Relaxed structures: Fm-3m Mg2Si(111) on P63/mmc WSe2(0001)

4 cells of Mg2Si(111) on 7 of WSe2(0001), with [1-10] along [5-4-10]; the film is strained by −2.4% and −2.4% in the plane and +1.3% along its normal. The learned potential PET-MAD placed the film on the substrate, for up to three pairs of terminations. DFT then relaxed up to 6 Å on each side of the interface, with the rest of the substrate held and the rest of the film rigid, and the same atoms of each slab alone.

The strained slab of Fm-3m Mg2Si(111) alone (56 Mg and 28 Si atoms), relaxed in r2SCAN+rVV10:
84
Lattice="-1.6497 8.5719 0 -6.5986 -5.7146 0 0 0 38.4" pbc="T T F"
Mg -6.63 -1.365 7.336
Mg -3.33 1.492 7.336
Mg -7.454 2.921 7.336
Mg -4.155 5.778 7.336
Si -4.98 -3.27 8.072
Si -1.681 -0.413 8.072
Si -5.805 1.016 8.072
Si -2.506 3.873 8.072
Mg -4.155 -0.889 9.064
Mg -0.856 1.969 9.064
Mg -4.98 3.397 9.064
Mg -1.68 6.255 9.064
Mg -4.978 -3.268 10.867
Mg -1.679 -0.41 10.867
Mg -5.803 1.018 10.867
Mg -2.504 3.876 10.867
Si -4.153 -0.886 11.81
Si -0.854 1.971 11.81
Si -4.978 3.4 11.81
Si -1.679 6.257 11.81
Mg -6.627 -1.362 12.74
Mg -3.328 1.495 12.74
Mg -7.452 2.924 12.74
Mg -4.153 5.781 12.74
Mg -4.153 -0.886 14.567
Mg -0.854 1.972 14.567
Mg -4.978 3.4 14.567
Mg -1.679 6.258 14.567
Si -6.626 -1.362 15.502
Si -3.327 1.496 15.502
Si -7.451 2.924 15.502
Si -4.152 5.781 15.502
Mg -4.978 -3.267 16.436
Mg -1.678 -0.41 16.436
Mg -5.802 1.019 16.436
Mg -2.503 3.876 16.436
Mg -6.627 -1.362 18.263
Mg -3.328 1.496 18.263
Mg -7.452 2.924 18.263
Mg -4.153 5.781 18.263
Si -4.977 -3.267 19.198
Si -1.677 -0.409 19.198
Si -5.801 1.019 19.198
Si -2.502 3.877 19.198
Mg -4.153 -0.886 20.132
Mg -0.853 1.972 20.132
Mg -4.978 3.4 20.132
Mg -1.678 6.257 20.132
Mg -4.978 -3.267 21.959
Mg -1.679 -0.409 21.959
Mg -5.803 1.019 21.959
Mg -2.503 3.877 21.959
Si -4.152 -0.885 22.894
Si -0.853 1.972 22.894
Si -4.977 3.4 22.894
Si -1.677 6.258 22.894
Mg -6.627 -1.362 23.828
Mg -3.328 1.495 23.828
Mg -7.452 2.924 23.828
Mg -4.153 5.781 23.828
Mg -4.153 -0.886 25.655
Mg -0.854 1.972 25.655
Mg -4.978 3.4 25.655
Mg -1.679 6.258 25.655
Si -6.626 -1.362 26.567
Si -3.327 1.496 26.567
Si -7.451 2.924 26.567
Si -4.152 5.782 26.567
Mg -4.976 -3.267 27.52
Mg -1.677 -0.409 27.52
Mg -5.801 1.019 27.52
Mg -2.502 3.876 27.52
Mg -6.626 -1.361 29.302
Mg -3.327 1.496 29.302
Mg -7.451 2.924 29.302
Mg -4.152 5.782 29.302
Si -4.976 -3.266 30.305
Si -1.677 -0.409 30.305
Si -5.801 1.02 30.305
Si -2.502 3.877 30.305
Mg -4.151 -0.884 31.064
Mg -0.852 1.973 31.064
Mg -4.976 3.402 31.064
Mg -1.677 6.259 31.064
